Relaxed structures: P41212 TeO2(100) on I4/mmm BaO2(110)

3 cells of TeO2(100) on 6 of BaO2(110), with [01-1] along [1-11]; the film is strained by +4.2% and −3.4% in the plane and −0.5% along its normal. The learned potential PET-MAD placed the film on the substrate, for up to three pairs of terminations. DFT then relaxed up to 6 Å on each side of the interface, with the rest of the substrate held and the rest of the film rigid, and the same atoms of each slab alone.

The strained slab of P41212 TeO2(100) alone (96 O and 48 Te atoms), relaxed in r2SCAN+rVV10:
144
Lattice="-8.6688 0 0 -1.2749 -12.6382 0 0 0 32" pbc="T T F"
Te -6.578 -10.546 6.739
Te -9.042 -6.333 6.739
Te -2.838 -2.12 6.739
O -4.883 -11.301 6.831
O -7.348 -7.088 6.831
O -1.144 -2.875 6.831
O -7.593 -11.831 7.592
O -1.388 -7.618 7.592
O -3.853 -3.405 7.592
O -2.164 -11.264 7.779
O -4.628 -7.051 7.779
O -7.093 -2.838 7.78
O -6.482 -9.341 8.229
O -8.947 -5.128 8.229
O -2.743 -0.915 8.229
Te -3.692 -11.622 8.677
Te -6.157 -7.409 8.677
Te -8.622 -3.196 8.677
Te -9.61 -9.348 8.965
Te -3.405 -5.135 8.965
Te -5.87 -0.922 8.965
O -2.712 -9.162 9.55
O -5.177 -4.949 9.55
O -7.641 -0.736 9.55
O -6.287 -12.289 10.098
O -8.752 -8.076 10.097
O -2.548 -3.864 10.097
O -2.746 -12.613 10.22
O -5.211 -8.4 10.22
O -7.676 -4.188 10.22
O -9.232 -10.723 10.498
O -3.027 -6.51 10.498
O -5.492 -2.297 10.498
Te -9.82 -12.395 11.192
Te -3.615 -8.182 11.192
Te -6.08 -3.97 11.192
Te -6.605 -10.568 11.324
Te -9.069 -6.355 11.324
Te -2.865 -2.142 11.324
O -4.806 -10.729 11.854
O -7.271 -6.516 11.854
O -1.067 -2.304 11.854
O -7.47 -11.744 12.522
O -2.282 -11.222 12.512
O -1.266 -7.531 12.522
O -4.746 -7.009 12.512
O -3.731 -3.318 12.522
O -7.211 -2.796 12.512
O -6.864 -9.08 12.931
O -0.66 -4.867 12.931
O -3.124 -0.655 12.931
Te -3.82 -11.572 13.542
Te -6.284 -7.359 13.542
Te -8.749 -3.147 13.542
Te -9.482 -9.231 13.754
Te -3.278 -5.019 13.754
Te -5.742 -0.806 13.754
O -2.613 -9.058 14.296
O -5.078 -4.845 14.296
O -7.543 -0.633 14.296
O -6.147 -12.204 14.894
O -5.128 -8.514 14.882
O -8.611 -7.992 14.894
O -7.593 -4.302 14.882
O -2.407 -3.779 14.894
O -1.388 -0.089 14.882
O -9.213 -10.659 15.305
O -3.009 -6.446 15.305
O -5.474 -2.233 15.305
Te -9.796 -12.379 15.917
Te -3.592 -8.166 15.917
Te -6.056 -3.953 15.917
Te -6.598 -10.511 16.128
Te -9.062 -6.298 16.128
Te -2.858 -2.085 16.128
O -4.797 -10.658 16.673
O -7.261 -6.445 16.673
O -1.057 -2.232 16.673
O -7.47 -11.744 17.274
O -2.282 -11.222 17.264
O -1.266 -7.531 17.274
O -4.746 -7.009 17.264
O -3.731 -3.318 17.274
O -7.211 -2.796 17.264
O -6.864 -9.08 17.683
O -0.66 -4.867 17.683
O -3.124 -0.655 17.683
Te -3.82 -11.572 18.294
Te -6.284 -7.359 18.294
Te -8.749 -3.147 18.294
Te -9.482 -9.231 18.506
Te -3.278 -5.019 18.506
Te -5.742 -0.806 18.506
O -2.613 -9.058 19.049
O -5.078 -4.845 19.049
O -7.543 -0.633 19.049
O -6.147 -12.204 19.646
O -5.128 -8.514 19.634
O -8.611 -7.992 19.646
O -7.593 -4.302 19.634
O -2.407 -3.779 19.646
O -1.388 -0.089 19.634
O -9.254 -10.662 20.097
O -3.05 -6.449 20.097
O -5.515 -2.237 20.097
Te -9.814 -12.375 20.729
Te -3.61 -8.162 20.729
Te -6.074 -3.95 20.729
Te -6.603 -10.517 20.86
Te -9.067 -6.305 20.86
Te -2.863 -2.092 20.86
O -4.815 -10.7 21.469
O -7.28 -6.488 21.469
O -1.076 -2.275 21.469
O -7.471 -11.732 22.011
O -1.267 -7.519 22.011
O -3.732 -3.306 22.011
O -2.321 -11.376 22.116
O -4.785 -7.163 22.116
O -7.25 -2.95 22.116
O -6.908 -9.087 22.475
O -0.704 -4.875 22.475
O -3.169 -0.662 22.475
Te -3.926 -11.596 23.148
Te -6.391 -7.383 23.148
Te -8.856 -3.171 23.148
Te -9.333 -9.16 23.283
Te -3.129 -4.947 23.283
Te -5.593 -0.734 23.283
O -2.607 -8.885 23.75
O -5.072 -4.673 23.75
O -7.536 -0.46 23.75
O -6.059 -12.148 24.369
O -8.523 -7.936 24.369
O -2.319 -3.723 24.369
O -2.713 -12.613 24.69
O -5.178 -8.401 24.69
O -7.642 -4.188 24.69
O -9.4 -10.495 24.965
O -3.196 -6.282 24.965
O -5.66 -2.069 24.965
Te -9.64 -12.32 25.286
Te -3.436 -8.107 25.286
Te -5.9 -3.895 25.286
